Relaxed crystal structures

Ba3NbN3 (P63/m), relaxed in r2SCAN:
{"group": "P6_3/m", "cell": {"a": 8.273, "c": 5.816}, "sites": [["Ba", "6h", 0.3612, 0.1095, 0.25], ["Nb", "2c", "1/3", "2/3", 0.25], ["N", "6h", 0.136, 0.7282, 0.25]]}
